Relaxed point defects in Mo4N3 (Imm2)

Each is one defect in a periodic cell, named by the atoms that it adds and removes. Nearby atoms may have rearranged, and its site needn't be the most stable one. Unless it was free, the lattice is the bulk crystal's, which may come from another functional.

One interstitial N atom (Mo40N31), relaxed in r2SCAN with the lattice free:
71
Lattice="14.2985 0 0 0 7.118 -7.5222 -7.1493 -3.5609 11.2815" pbc="T T T"
N -0.003 4.98 -4.606
N 2.864 4.98 -4.6
N 5.715 4.98 -4.6
N 8.583 4.98 -4.606
N 11.439 4.978 -4.62
Mo 1.436 3.555 -1.156
Mo 4.29 3.567 -1.169
Mo 7.144 3.555 -1.156
Mo -1.424 3.548 -1.141
Mo 10.004 3.548 -1.141
N 1.428 1.444 -0.881
N 4.29 1.449 -0.94
N 7.151 1.444 -0.881
N 10.015 1.418 -0.855
N 12.863 1.418 -0.855
Mo 0.067 0.007 0.016
Mo 8.513 0.007 0.016
N -2.86 3.549 0.439
N 2.881 3.54 0.466
N 5.698 3.54 0.466
N 0.007 3.558 0.454
N 8.572 3.558 0.454
N 4.29 -0.003 1.292
Mo -1.417 2.107 1.272
Mo 1.432 2.109 1.3
Mo 4.29 2.132 1.251
Mo 7.148 2.109 1.3
Mo 9.996 2.107 1.272
Mo -0.018 -0.005 2.634
Mo 8.597 -0.005 2.634
Mo 11.439 -0.014 2.591
Mo 2.766 0.004 2.733
Mo 5.814 0.004 2.733
N -2.86 2.098 2.812
N -0.002 2.115 2.889
N 2.862 2.142 2.924
N 5.717 2.142 2.924
N 8.582 2.115 2.889
Mo -4.369 3.558 3.724
Mo -1.351 3.558 3.724
Mo 4.29 3.559 3.72
N -1.464 0.007 4.231
N 10.043 0.007 4.231
N 1.373 -0.01 4.263
N 4.29 0.005 4.256
N 7.207 -0.01 4.263
Mo -2.86 -1.479 5.048
Mo -2.86 1.416 5.013
Mo -0.014 -1.466 5.065
Mo 8.593 -1.466 5.065
Mo 2.855 -1.449 5.065
Mo 5.724 -1.449 5.065
Mo -5.711 1.446 5.076
Mo -0.008 1.446 5.076
Mo 2.845 1.435 5.067
Mo 5.735 1.435 5.067
N -4.283 -1.436 6.666
N -1.437 -1.436 6.666
N 1.433 -1.438 6.669
N 4.29 -1.431 6.662
N 7.147 -1.438 6.669
Mo -5.738 -0.016 7.525
Mo -2.86 -0.009 7.488
Mo 0.019 -0.016 7.525
Mo 2.86 -0.009 7.526
Mo 5.719 -0.009 7.526
Mo -4.291 -2.115 8.794
Mo -1.428 -2.115 8.794
Mo 1.437 -2.112 8.806
Mo 4.29 -2.096 8.808
Mo 7.142 -2.112 8.806
